Relaxed structures from a DFT study of these cases:
- bulk wurtzite Al0.67Sc0.33N; ordered alloy with zigzag chains of the rarer cation, stress-free
- bulk rock-salt TiN; stress-free
- a shorted capacitor of wurtzite Al0.67Sc0.33N (0001) between Ti-ended TiN(111) electrodes; 8 cation planes thick, ordered alloy with zigzag chains of the rarer cation, rock-salt TiN strained to fit the film, abrupt single-domain model

They can include metastable forms, forms that only their symmetry keeps from distorting, and reference structures, such as a clean host or a free molecule. Many lattices were held, and may come from another functional. Learned potentials proposed many of the starting structures, and made any amorphous part.

A periodic stack of film and electrode (16 Al, 36 N, 8 Sc and 16 Ti atoms), relaxed in r2SCAN+rVV10 with its third lattice vector free:
76
Lattice="5.6364 0 0 -2.8182 4.9051 0 0.1844 0.0145 29.9818" pbc="T T T"
N 2.953 1.839 1.751
N 0.136 3.067 1.754
N 2.671 4.905 2.072
Sc 1.974 0.001 2.261
Al -0.936 1.691 2.447
Al 1.883 3.214 2.449
N 4.617 1.799 4.301
N 1.799 3.105 4.302
N -0.756 4.905 4.422
Sc 2.785 4.904 4.785
Al 2.844 1.669 4.921
Al 0.025 3.234 4.92
N 2.914 1.773 6.79
N 0.096 3.129 6.79
N 2.689 4.904 6.936
Sc -0.871 4.904 7.342
Al 4.699 1.672 7.398
Al 1.881 3.23 7.398
N 4.625 1.774 9.275
N 1.807 3.129 9.275
N -0.788 4.904 9.47
Sc 2.764 4.904 9.848
Al 2.844 1.682 9.895
Al 0.027 3.221 9.896
N 2.923 1.781 11.767
N 0.105 3.123 11.767
N 2.691 4.905 11.986
Sc -0.846 4.904 12.332
Al 4.696 1.691 12.4
Al 1.878 3.213 12.4
N 4.615 1.799 14.267
N 1.796 3.106 14.267
N -0.762 4.905 14.473
Sc 2.761 4.905 14.772
Al 2.849 1.687 14.91
Al 0.031 3.218 14.909
N 2.919 1.807 16.79
N 0.1 3.1 16.79
N 2.626 4.907 16.855
Sc -0.907 4.906 17.342
Al 4.698 1.651 17.392
Al 1.881 3.257 17.39
Ti 3.316 2.43 19.943
Ti 0.509 2.473 19.944
Ti 1.962 4.898 19.903
Ti -0.887 4.901 20.112
N 0.507 0.831 21.171
N 3.359 0.816 21.172
N -0.902 3.252 21.176
N 1.925 3.273 21.162
Ti 1.927 1.642 22.414
Ti 4.745 1.636 22.408
Ti 0.524 4.086 22.412
Ti 3.329 4.089 22.414
N 0.517 2.454 23.708
N 3.333 2.452 23.713
N -0.894 4.908 23.694
N 1.925 4.906 23.713
Ti 0.521 0.816 25
Ti 3.325 0.806 24.999
Ti -0.893 3.279 24.997
Ti 1.918 3.267 24.995
N 1.94 1.63 26.248
N 4.732 1.638 26.206
N 0.502 4.078 26.244
N 3.332 4.119 26.223
Ti 0.506 2.429 27.414
Ti 3.346 2.519 27.418
Ti 1.912 4.914 27.403
Ti -0.883 4.907 27.489
N 1.897 3.128 29.039
N 4.723 1.798 29.066
N -0.662 4.917 29.686
Al 2.972 1.675 29.888
Al 0.148 3.249 29.893
Sc 2.907 4.917 29.906
